Relaxed structures: HfSnO4

In HfSnO4, every Sn atom was replaced by Zr or Pb. Each began in the structure of HfSnO4, and the atoms and the lattice relaxed within its symmetry.

HfSnO4 (Cmmm), relaxed in MS-B86bl (VASP):
{"group": "Cmmm", "cell": {"a": 6.817, "b": 6.871, "c": 3.208}, "sites": [["Hf", "2a", 0, 0, 0], ["O", "4h", 0.1939, 0, 0.5], ["O", "4i", 0, 0.305, 0], ["Sn", "2c", 0, 0.5, 0.5]]}

HfZrO4 (Cmmm), relaxed in LDA (GPAW):
{"group": "Cmmm", "cell": {"a": 6.768, "b": 6.785, "c": 3.197}, "sites": [["Hf", "2a", 0, 0, 0], ["O", "4g", 0.195, 0.5, 0], ["O", "4j", 0, 0.1944, 0.5], ["Zr", "2c", 0, 0.5, 0.5]]}

HfZrO4 (Cmmm), relaxed in MS-B86bl (VASP):
{"group": "Cmmm", "cell": {"a": 6.883, "b": 6.901, "c": 3.239}, "sites": [["Hf", "2a", 0, 0, 0], ["O", "4g", 0.1963, 0.5, 0], ["O", "4j", 0, 0.1925, 0.5], ["Zr", "2c", 0, 0.5, 0.5]]}

HfPbO4 (Cmmm), relaxed in r2SCAN (VASP):
{"group": "Cmmm", "cell": {"a": 6.948, "b": 6.973, "c": 3.281}, "sites": [["Hf", "2a", 0, 0, 0], ["O", "4h", 0.1857, 0, 0.5], ["O", "4i", 0, 0.2976, 0], ["Pb", "2c", 0, 0.5, 0.5]]}

HfPbO4 (Cmmm), relaxed in LDA (GPAW):
{"group": "Cmmm", "cell": {"a": 6.882, "b": 6.91, "c": 3.251}, "sites": [["Hf", "2a", 0, 0, 0], ["O", "4h", 0.1869, 0, 0.5], ["O", "4i", 0, 0.2987, 0], ["Pb", "2c", 0, 0.5, 0.5]]}

HfPbO4 (Cmmm), relaxed in MS-B86bl (VASP):
{"group": "Cmmm", "cell": {"a": 7.018, "b": 7.041, "c": 3.294}, "sites": [["Hf", "2a", 0, 0, 0], ["O", "4h", 0.1843, 0, 0.5], ["O", "4i", 0, 0.297, 0], ["Pb", "2c", 0, 0.5, 0.5]]}

HfPbO4 (Cmmm), held on the lattice of HfSnO4, relaxed in r2SCAN (VASP):
{"group": "Cmmm", "cell": {"a": 6.769, "b": 6.819, "c": 3.198}, "sites": [["Hf", "2a", 0, 0, 0], ["O", "4h", 0.1886, 0, 0.5], ["O", "4i", 0, 0.297, 0], ["Pb", "2c", 0, 0.5, 0.5]]}

HfPbO4 (Cmmm), held on the lattice of HfSnO4, relaxed in LDA (GPAW):
{"group": "Cmmm", "cell": {"a": 6.716, "b": 6.764, "c": 3.17}, "sites": [["Hf", "2a", 0, 0, 0], ["O", "4h", 0.1897, 0, 0.5], ["O", "4i", 0, 0.2981, 0], ["Pb", "2c", 0, 0.5, 0.5]]}

HfPbO4 (Cmmm), held on the lattice of HfSnO4, relaxed in MS-B86bl (VASP):
{"group": "Cmmm", "cell": {"a": 6.817, "b": 6.871, "c": 3.208}, "sites": [["Hf", "2a", 0, 0, 0], ["O", "4h", 0.1877, 0, 0.5], ["O", "4i", 0, 0.2963, 0], ["Pb", "2c", 0, 0.5, 0.5]]}
